Relaxed structures from a DFT study of interstitial Si at the Si core of the Frank partial of vacancy type in SiC (P63mc)

They can include metastable forms and reference structures, such as a clean host or a free molecule. Learned potentials proposed many of the starting structures, and made any amorphous part.

The defect in the dipole's cell (C360Si361), relaxed in r2SCAN:
721
Lattice="15.9459 -19.0004 0.0069 16.0182 19.0004 0.1043 0 0 12.3107" pbc="T T T"
Si 21.271 -10.866 0.049
C 15.938 -9.08 0.035
Si 14.178 -8.378 0.027
C 14.192 -6.498 0.048
C 21.261 -8.973 0.055
Si 19.478 -8.424 0.051
Si 24.804 -8.009 0.074
C 19.486 -6.536 0.067
C 24.812 -6.128 0.078
Si 15.977 -5.935 0.063
Si 21.24 -5.843 0.076
Si 26.537 -5.239 0.083
C 16.017 -4.064 0.09
C 21.252 -3.981 0.084
C 10.704 -3.716 0.064
Si 17.777 -3.438 0.093
Si 12.54 -3.342 0.093
Si 22.986 -3.271 0.089
C 26.514 -3.274 0.085
C 17.826 -1.565 0.119
Si 16.092 -0.935 0.131
Si 21.239 -0.917 0.144
C 28.184 -0.29 0.097
C 16.083 0.931 0.144
C 21.195 0.915 0.103
Si 19.473 1.554 0.111
C 8.979 2.872 0.118
C 14.269 3.414 0.141
C 19.464 3.423 0.104
Si 10.719 3.756 0.145
Si 21.231 3.967 0.104
Si 16.006 4.061 0.123
C 10.682 5.617 0.111
Si 7.12 5.762 0.069
C 15.997 5.934 0.105
Si 12.45 6.384 0.11
Si 17.759 6.572 0.097
C 7.132 7.673 0.07
C 12.466 8.263 0.096
C 17.767 8.462 0.085
Si 10.659 8.697 0.093
Si 15.993 9.077 0.088
C 10.666 10.581 0.083
Si 14.189 11.549 0.083
C 12.671 -1.514 0.165
C 23.034 -1.415 0.175
Si 10.965 -0.867 0.22
Si 14.354 1.553 0.177
C 11.024 0.922 0.276
Si 9.208 1.028 0.39
Si 24.325 1.208 0.383
Si 6.363 0.228 1.231
C 8.001 -3.327 1.413
Si 4.476 -2.31 1.434
C 4.511 -0.359 1.363
C 16.803 -16.757 1.497
C 18.627 -14.196 1.533
C 13.242 -14.054 1.526
Si 15.039 -13.497 1.531
C 9.733 -11.12 1.532
Si 13.288 -10.838 1.547
C 7.95 -8.398 1.51
Si 11.514 -8.162 1.546
C 6.172 -5.684 1.486
Si 7.976 -5.234 1.47
C 2.654 -2.909 1.468
Si 0.828 0.319 1.465
C 6.353 2.292 1.487
Si 2.679 2.88 1.487
Si 20.413 -13.508 1.556
C 15.047 -11.578 1.553
C 20.409 -11.575 1.58
Si 18.613 -10.991 1.569
C 18.603 -9.091 1.585
C 13.267 -8.944 1.56
C 23.932 -8.723 1.612
Si 16.831 -8.46 1.58
Si 22.123 -8.287 1.603
C 16.842 -6.571 1.6
C 22.123 -6.419 1.614
C 11.517 -6.278 1.559
Si 18.608 -5.936 1.609
Si 13.335 -5.842 1.59
Si 23.87 -5.686 1.621
C 18.635 -4.065 1.627
C 13.387 -3.991 1.628
C 23.84 -3.868 1.625
Si 15.167 -3.423 1.634
Si 20.382 -3.403 1.634
Si 9.816 -3.016 1.606
Si 25.493 -2.948 1.628
C 29.148 -2.941 1.62
C 30.948 -0.316 1.605
Si 27.236 0.509 1.62
Si 22.202 1.484 1.634
C 27.384 2.496 1.619
Si 29.203 3.01 1.616
Si 8.033 3.318 1.632
C 22.086 3.346 1.634
Si 23.876 3.774 1.632
Si 18.616 4.056 1.645
C 8.028 5.232 1.62
C 23.933 5.626 1.622
C 18.628 5.931 1.633
Si 25.756 5.977 1.629
Si 9.774 6.111 1.644
Si 15.115 6.541 1.642
Si 20.405 6.501 1.623
C 9.799 7.996 1.632
Si 7.986 8.395 1.612
C 15.12 8.426 1.629
C 20.416 8.384 1.617
Si 23.997 8.711 1.621
Si 13.328 8.948 1.632
Si 18.656 9.073 1.621
C 13.324 10.848 1.62
C 18.651 10.97 1.612
Si 11.517 11.316 1.618
Si 22.209 11.406 1.609
Si 16.871 11.626 1.614
C 11.509 13.24 1.616
C 16.863 13.546 1.605
Si 13.244 14.088 1.614
Si 18.658 14.166 1.593
Si 15.012 16.746 1.599
C 15.243 -1.558 1.668
C 20.421 -1.547 1.672
Si 24.193 -1.094 1.676
Si 13.521 -0.916 1.701
Si 18.675 -0.936 1.66
C 25.346 0.404 1.699
C 13.535 0.927 1.726
C 18.649 0.928 1.654
Si 16.918 1.565 1.674
C 11.66 3.328 1.694
C 16.868 3.441 1.659
Si 13.389 3.997 1.677
C 13.36 5.848 1.651
C 9.939 -1.18 1.789
Si 11.803 1.512 1.789
C 8.755 -0.071 2.041
C 7.285 -0.566 2.615
Si 7.188 -2.518 2.908
Si 3.588 0.304 2.936
C 14.058 -16.705 3.047
Si 15.888 -16.105 3.042
C 8.834 -5.962 3.027
Si 5.325 -4.956 3.019
C 5.359 -3.011 2.981
C 1.753 -0.331 2.985
C 3.598 2.239 3.016
Si 5.411 2.914 3.037
C 15.922 -14.179 3.066
Si 17.72 -13.555 3.076
Si 12.389 -13.312 3.069
C 17.724 -11.635 3.102
C 12.39 -11.398 3.084
Si 15.946 -10.976 3.097
Si 21.27 -10.871 3.13
Si 10.641 -10.587 3.074
C 15.938 -9.08 3.114
C 21.259 -8.982 3.138
C 10.602 -8.693 3.079
Si 14.177 -8.378 3.107
Si 19.476 -8.428 3.131
Si 8.851 -7.862 3.05
C 14.192 -6.498 3.127
C 19.483 -6.541 3.148
Si 15.977 -5.936 3.142
Si 10.66 -5.583 3.098
C 10.704 -3.716 3.141
Si 29.996 0.342 3.143
C 5.388 4.882 3.088
Si 7.12 5.762 3.148
C 7.133 7.673 3.149
C 21.31 10.839 3.148
Si 19.548 11.58 3.148
C 14.17 13.485 3.147
C 19.543 13.498 3.133
Si 15.953 14.178 3.141
C 15.94 16.104 3.129
Si 17.758 16.743 3.109
Si 24.805 -8.02 3.156
C 24.81 -6.148 3.159
Si 21.238 -5.856 3.156
Si 26.531 -5.242 3.163
C 16.018 -4.066 3.168
C 21.248 -3.994 3.169
Si 17.778 -3.44 3.17
Si 12.539 -3.342 3.171
Si 22.987 -3.311 3.178
C 26.5 -3.309 3.167
Si 28.188 -2.332 3.154
C 17.822 -1.568 3.189
C 12.668 -1.515 3.243
C 23.129 -1.425 3.202
Si 16.09 -0.936 3.204
Si 21.323 -0.908 3.187
C 28.101 -0.285 3.159
C 16.079 0.929 3.211
C 21.242 0.914 3.17
Si 24.477 1.239 3.174
Si 19.505 1.547 3.183
Si 14.352 1.553 3.249
C 8.979 2.872 3.195
C 24.714 3.09 3.165
Si 26.549 3.307 3.162
C 14.269 3.414 3.217
C 19.467 3.421 3.177
Si 10.719 3.756 3.222
Si 21.227 3.987 3.16
Si 16.007 4.061 3.197
C 26.611 5.234 3.167
C 10.682 5.616 3.189
C 15.997 5.934 3.181
C 21.265 5.85 3.157
Si 23.067 6.329 3.152
Si 12.45 6.384 3.187
Si 17.76 6.572 3.17
C 23.075 8.2 3.156
C 12.467 8.262 3.173
C 17.767 8.463 3.161
Si 10.662 8.697 3.168
Si 21.322 8.95 3.155
Si 15.992 9.077 3.165
C 10.669 10.581 3.157
C 15.983 10.978 3.155
Si 14.186 11.55 3.156
Si 10.963 -0.867 3.298
C 11.023 0.922 3.354
Si 9.207 1.028 3.467
Si 6.364 0.227 4.307
C 4.512 -0.36 4.437
Si 7.975 -5.235 4.549
C 8.001 -3.327 4.491
C 2.653 -2.91 4.542
Si 4.476 -2.311 4.51
Si 0.823 0.316 4.533
C 16.798 -16.76 4.574
C 18.625 -14.198 4.612
C 13.239 -14.056 4.605
Si 15.035 -13.5 4.61
Si 20.412 -13.508 4.636
C 15.046 -11.581 4.631
C 9.735 -11.113 4.611
Si 18.612 -10.992 4.649
Si 13.287 -10.838 4.628
C 13.266 -8.944 4.641
C 7.949 -8.399 4.589
Si 11.514 -8.162 4.626
C 11.517 -6.278 4.638
C 6.172 -5.684 4.564
C 6.353 2.291 4.565
Si 2.676 2.879 4.565
C 20.408 -11.575 4.662
C 18.603 -9.092 4.666
C 23.934 -8.721 4.697
Si 16.831 -8.461 4.661
Si 22.125 -8.287 4.683
C 16.843 -6.571 4.68
C 22.127 -6.42 4.695
Si 18.609 -5.935 4.689
Si 13.335 -5.842 4.668
Si 23.877 -5.693 4.702
C 18.638 -4.063 4.707
C 13.387 -3.991 4.706
C 23.854 -3.881 4.714
Si 15.167 -3.423 4.71
Si 20.388 -3.401 4.709
Si 9.816 -3.016 4.684
Si 25.503 -2.953 4.719
C 29.157 -2.957 4.674
C 15.241 -1.557 4.742
C 20.435 -1.545 4.703
Si 24.202 -1.091 4.733
Si 18.681 -0.934 4.714
C 30.941 -0.323 4.663
Si 27.213 0.508 4.711
C 18.629 0.929 4.709
Si 22.137 1.528 4.711
Si 16.906 1.565 4.738
C 27.376 2.496 4.698
Si 29.195 3.006 4.694
Si 8.033 3.318 4.71
C 16.865 3.442 4.733
C 22.066 3.385 4.695
Si 23.858 3.834 4.666
Si 18.613 4.059 4.713
C 8.029 5.232 4.698
C 23.924 5.667 4.686
C 13.361 5.849 4.728
C 18.628 5.934 4.707
Si 25.755 5.986 4.706
Si 9.774 6.112 4.721
Si 15.116 6.541 4.719
Si 20.405 6.508 4.697
C 9.799 7.997 4.709
Si 7.987 8.396 4.692
C 15.122 8.426 4.707
C 20.417 8.389 4.695
Si 23.996 8.71 4.7
Si 13.329 8.947 4.709
Si 18.656 9.074 4.698
C 13.326 10.846 4.697
C 18.65 10.971 4.689
Si 11.519 11.313 4.695
Si 22.209 11.405 4.687
Si 16.87 11.626 4.69
C 11.512 13.23 4.691
C 16.862 13.546 4.679
Si 13.246 14.079 4.682
Si 18.657 14.165 4.669
Si 15.013 16.74 4.663
Si 13.52 -0.916 4.777
C 25.298 0.44 4.761
C 13.535 0.927 4.801
C 11.661 3.328 4.771
Si 13.39 3.997 4.754
C 9.939 -1.18 4.867
Si 11.803 1.513 4.866
C 8.755 -0.071 5.119
C 7.284 -0.566 5.693
Si 24.231 1.392 5.945
Si 7.187 -2.518 5.986
Si 3.592 0.304 6.009
C 14.05 -16.723 6.122
Si 15.885 -16.11 6.121
C 15.918 -14.185 6.145
Si 12.376 -13.328 6.147
Si 8.85 -7.864 6.129
C 8.834 -5.963 6.106
Si 5.323 -4.956 6.097
C 5.358 -3.011 6.059
C 1.761 -0.331 6.053
C 3.601 2.239 6.092
Si 5.412 2.914 6.113
Si 17.718 -13.557 6.155
C 17.721 -11.637 6.182
C 12.384 -11.408 6.162
Si 15.942 -10.981 6.177
Si 21.272 -10.865 6.21
Si 10.638 -10.59 6.154
C 15.937 -9.083 6.194
C 21.264 -8.971 6.222
C 10.602 -8.695 6.16
Si 14.177 -8.378 6.186
Si 19.48 -8.424 6.211
Si 24.805 -8.006 6.244
C 14.192 -6.499 6.206
C 19.489 -6.536 6.228
Si 15.977 -5.935 6.22
Si 21.246 -5.845 6.235
Si 10.66 -5.583 6.177
Si 26.546 -5.247 6.242
C 16.017 -4.064 6.245
C 10.704 -3.716 6.219
Si 17.777 -3.437 6.245
Si 12.539 -3.342 6.248
C 26.54 -3.314 6.24
Si 28.229 -2.361 6.205
C 23.072 -1.436 6.226
Si 21.272 -0.903 6.227
C 28.156 -0.341 6.194
Si 30.021 0.327 6.206
C 21.147 0.929 6.209
Si 19.442 1.56 6.24
C 24.67 3.145 6.191
Si 26.517 3.272 6.23
Si 21.213 4.003 6.23
C 5.389 4.882 6.166
C 26.599 5.212 6.248
Si 7.12 5.762 6.226
C 21.26 5.858 6.238
Si 23.065 6.324 6.235
Si 17.761 6.573 6.247
C 7.133 7.674 6.228
C 23.076 8.196 6.24
C 17.768 8.463 6.239
Si 10.66 8.698 6.245
Si 21.322 8.948 6.235
Si 15.994 9.077 6.243
C 10.668 10.582 6.234
C 21.31 10.838 6.227
C 15.985 10.977 6.232
Si 14.189 11.548 6.232
Si 19.547 11.579 6.226
C 14.173 13.483 6.221
C 19.541 13.498 6.211
Si 15.954 14.177 6.215
C 15.943 16.103 6.199
Si 17.761 16.743 6.183
C 24.816 -6.125 6.252
C 21.263 -3.984 6.251
Si 23.005 -3.289 6.251
C 17.823 -1.564 6.251
C 12.67 -1.514 6.321
Si 16.089 -0.934 6.275
C 16.075 0.932 6.285
Si 14.35 1.554 6.326
C 8.98 2.873 6.273
C 14.268 3.415 6.294
C 19.452 3.431 6.253
Si 10.72 3.756 6.3
Si 16.006 4.062 6.273
C 10.683 5.617 6.267
C 15.998 5.934 6.258
Si 12.45 6.385 6.265
C 12.467 8.264 6.251
Si 10.964 -0.867 6.376
C 11.025 0.922 6.432
Si 9.208 1.028 6.545
Si 6.363 0.227 7.385
C 4.51 -0.359 7.515
C 16.807 -16.759 7.648
C 6.171 -5.685 7.642
Si 7.975 -5.235 7.627
C 8.001 -3.327 7.569
C 2.651 -2.909 7.62
Si 4.475 -2.31 7.588
Si 0.845 0.316 7.602
C 6.354 2.291 7.642
Si 2.681 2.88 7.64
C 18.628 -14.197 7.688
C 13.216 -14.093 7.681
Si 15.023 -13.518 7.687
Si 20.414 -13.507 7.712
C 15.037 -11.593 7.709
C 20.409 -11.573 7.739
C 9.729 -11.127 7.689
Si 18.612 -10.99 7.726
Si 13.282 -10.844 7.704
C 18.604 -9.088 7.743
C 13.265 -8.948 7.718
Si 16.831 -8.46 7.737
C 7.948 -8.403 7.669
Si 11.513 -8.164 7.704
C 11.517 -6.279 7.716
Si 13.335 -5.841 7.746
C 30.987 -0.322 7.725
C 23.665 0.949 7.655
Si 21.937 1.535 7.743
Si 18.656 14.166 7.747
Si 15.033 16.741 7.739
C 23.936 -8.718 7.774
Si 22.138 -8.26 7.762
C 16.844 -6.57 7.757
C 22.156 -6.374 7.775
Si 18.609 -5.931 7.766
Si 23.914 -5.596 7.79
C 18.636 -4.06 7.783
C 13.387 -3.99 7.783
C 23.941 -3.711 7.811
Si 15.167 -3.421 7.788
Si 20.383 -3.394 7.782
Si 9.816 -3.016 7.762
C 29.175 -2.961 7.753
Si 25.699 -2.845 7.826
C 15.247 -1.555 7.82
C 20.405 -1.536 7.766
Si 18.658 -0.929 7.787
Si 23.835 -0.822 7.799
Si 27.281 0.215 7.774
C 18.611 0.936 7.791
Si 16.891 1.568 7.82
C 27.291 2.382 7.77
Si 29.162 2.947 7.769
Si 8.034 3.318 7.788
C 11.661 3.329 7.849
C 16.86 3.445 7.813
C 22.039 3.37 7.775
Si 23.843 3.781 7.755
Si 13.39 3.997 7.832
Si 18.606 4.065 7.794
C 8.03 5.232 7.776
C 23.917 5.627 7.779
C 13.362 5.849 7.806
C 18.626 5.936 7.788
Si 25.747 5.968 7.783
Si 9.774 6.113 7.799
Si 15.117 6.54 7.797
Si 20.405 6.505 7.782
C 9.799 8 7.787
Si 7.986 8.399 7.769
C 15.124 8.424 7.785
C 20.417 8.386 7.777
Si 23.995 8.705 7.78
Si 13.332 8.945 7.787
Si 18.657 9.073 7.777
C 13.331 10.842 7.775
C 18.65 10.97 7.767
Si 11.525 11.306 7.77
Si 22.208 11.404 7.765
Si 16.87 11.627 7.769
C 11.525 13.216 7.767
C 16.86 13.547 7.758
Si 13.255 14.072 7.761
C 9.94 -1.18 7.945
Si 13.524 -0.915 7.855
C 13.537 0.928 7.88
Si 11.804 1.513 7.944
C 25.695 -0.961 8.118
C 8.756 -0.071 8.197
C 7.284 -0.566 8.77
C 5.357 -3.01 9.137
Si 7.187 -2.518 9.063
C 1.758 -0.329 9.138
Si 3.591 0.305 9.09
C 14.07 -16.718 9.196
Si 15.896 -16.104 9.192
C 15.922 -14.181 9.221
Si 17.72 -13.555 9.23
Si 12.374 -13.336 9.221
C 12.38 -11.415 9.238
Si 10.635 -10.595 9.23
C 10.601 -8.7 9.236
Si 8.85 -7.865 9.206
C 8.834 -5.964 9.183
Si 5.323 -4.956 9.174
C 3.602 2.24 9.17
Si 5.412 2.915 9.191
C 5.39 4.882 9.242
C 17.722 -11.635 9.257
Si 15.942 -10.981 9.251
Si 21.273 -10.86 9.284
C 15.936 -9.083 9.268
C 21.266 -8.962 9.292
Si 14.177 -8.379 9.262
Si 19.482 -8.418 9.285
Si 24.805 -8.003 9.313
C 14.192 -6.499 9.282
C 19.494 -6.528 9.302
C 24.824 -6.119 9.322
Si 15.977 -5.934 9.296
Si 21.25 -5.826 9.31
Si 10.66 -5.582 9.254
Si 26.569 -5.283 9.329
C 16.017 -4.063 9.322
C 21.268 -3.961 9.323
C 10.704 -3.716 9.297
Si 17.776 -3.435 9.323
C 26.596 -3.39 9.342
Si 12.54 -3.341 9.326
Si 22.996 -3.209 9.35
Si 28.291 -2.38 9.32
C 17.828 -1.561 9.339
Si 21.194 -0.906 9.32
C 28.33 -0.333 9.281
Si 30.103 0.329 9.276
C 21.123 0.933 9.293
Si 24.308 1.346 9.294
Si 19.418 1.569 9.333
C 24.671 3.111 9.343
Si 26.535 3.25 9.313
C 19.448 3.435 9.337
Si 21.214 3.989 9.323
C 26.595 5.193 9.319
C 10.683 5.617 9.345
Si 7.12 5.763 9.303
C 21.262 5.844 9.327
C 15.998 5.934 9.338
Si 23.067 6.308 9.323
Si 12.45 6.385 9.343
Si 17.76 6.572 9.329
C 7.133 7.675 9.304
C 23.076 8.184 9.319
C 12.467 8.264 9.329
C 17.768 8.462 9.318
Si 10.66 8.701 9.325
Si 21.323 8.945 9.316
Si 15.994 9.076 9.321
C 10.669 10.587 9.315
C 21.311 10.836 9.306
C 15.985 10.977 9.311
Si 14.189 11.547 9.313
Si 19.547 11.578 9.304
C 14.173 13.485 9.307
C 19.541 13.498 9.289
Si 15.955 14.178 9.298
C 15.944 16.106 9.286
Si 17.762 16.745 9.265
C 12.672 -1.514 9.399
C 22.966 -1.356 9.38
Si 16.092 -0.933 9.358
C 16.077 0.933 9.372
Si 14.35 1.554 9.408
C 8.98 2.872 9.351
C 14.268 3.415 9.374
Si 10.72 3.756 9.378
Si 16.005 4.062 9.354
Si 10.966 -0.867 9.453
C 11.026 0.922 9.51
Si 9.209 1.028 9.623
Si 25.622 -0.546 10.012
Si 6.363 0.228 10.463
C 8.001 -3.327 10.646
C 4.51 -0.359 10.595
C 16.807 -16.756 10.727
C 7.949 -8.404 10.745
C 6.172 -5.685 10.719
Si 7.975 -5.235 10.704
C 2.652 -2.908 10.701
Si 4.475 -2.31 10.667
Si 0.842 0.318 10.698
C 6.353 2.292 10.72
Si 2.681 2.881 10.718
C 18.628 -14.195 10.765
C 13.239 -14.062 10.757
Si 15.037 -13.5 10.764
Si 20.414 -13.506 10.788
C 15.044 -11.582 10.787
C 20.409 -11.572 10.812
C 9.729 -11.131 10.765
Si 18.613 -10.989 10.801
Si 13.283 -10.844 10.78
C 18.604 -9.088 10.816
C 13.265 -8.949 10.794
C 23.934 -8.717 10.846
Si 16.831 -8.46 10.812
Si 22.133 -8.265 10.836
Si 11.514 -8.164 10.779
C 16.843 -6.57 10.832
C 22.146 -6.383 10.847
C 11.517 -6.279 10.793
Si 18.608 -5.932 10.841
Si 13.335 -5.841 10.822
Si 9.816 -3.016 10.839
Si 25.588 -2.896 10.832
C 30.978 -0.318 10.836
Si 27.473 0.485 10.816
Si 22 1.485 10.815
C 27.388 2.47 10.846
Si 29.216 3.005 10.845
Si 7.986 8.399 10.845
C 18.651 10.969 10.846
Si 22.209 11.404 10.843
Si 16.87 11.627 10.848
C 16.861 13.548 10.838
Si 18.657 14.166 10.826
Si 15.035 16.743 10.836
Si 23.899 -5.624 10.853
C 18.632 -4.06 10.858
C 13.387 -3.99 10.861
C 23.906 -3.759 10.863
Si 15.168 -3.422 10.866
Si 20.377 -3.393 10.862
C 29.183 -2.96 10.869
C 15.248 -1.556 10.901
C 20.406 -1.534 10.89
Si 13.524 -0.915 10.934
Si 18.659 -0.931 10.889
C 18.624 0.934 10.887
Si 16.9 1.567 10.909
Si 8.033 3.318 10.865
C 11.661 3.328 10.927
C 22.075 3.327 10.861
C 16.863 3.444 10.894
Si 23.862 3.769 10.89
Si 13.39 3.997 10.911
Si 18.609 4.063 10.881
C 8.029 5.232 10.853
C 23.921 5.616 10.87
C 13.361 5.849 10.884
C 18.626 5.934 10.869
Si 25.749 5.962 10.863
Si 9.774 6.113 10.877
Si 15.116 6.54 10.876
Si 20.405 6.501 10.865
C 9.798 7.999 10.864
C 15.123 8.424 10.863
C 20.417 8.383 10.855
Si 23.995 8.703 10.858
Si 13.332 8.945 10.865
Si 18.657 9.072 10.856
C 13.331 10.842 10.855
Si 11.526 11.305 10.86
C 11.528 13.213 10.867
Si 13.257 14.073 10.856
C 9.94 -1.18 11.022
Si 23.612 -0.418 11.03
C 13.538 0.928 10.961
Si 11.805 1.512 11.023
C 8.756 -0.071 11.274
C 7.284 -0.566 11.848
Si 7.188 -2.518 12.141
C 5.358 -3.01 12.214
C 1.758 -0.329 12.223
Si 3.59 0.305 12.171
C 3.6 2.24 12.249
C 14.071 -16.704 12.279
Si 15.897 -16.101 12.274
C 15.925 -14.177 12.298
Si 17.722 -13.553 12.308
Si 12.38 -13.327 12.301
C 17.724 -11.634 12.334
C 12.382 -11.409 12.317
Si 15.946 -10.975 12.329
Si 10.637 -10.592 12.306
C 10.601 -8.697 12.311
Si 8.851 -7.863 12.282
C 8.834 -5.963 12.259
Si 10.66 -5.582 12.331
Si 5.324 -4.955 12.252
Si 5.412 2.915 12.269
C 5.389 4.882 12.32
Si 17.762 16.745 12.348
Si 28.223 -2.329 12.395
Si 30.044 0.343 12.385
C 24.697 3.014 12.387
Si 26.543 3.262 12.393
C 26.598 5.2 12.397
C 21.268 5.832 12.398
Si 23.069 6.312 12.401
C 23.076 8.188 12.396
Si 21.323 8.947 12.391
C 21.311 10.837 12.383
C 15.985 10.977 12.389
Si 19.548 11.579 12.382
C 14.176 13.484 12.392
C 19.542 13.499 12.367
Si 15.956 14.179 12.379
C 15.945 16.106 12.372
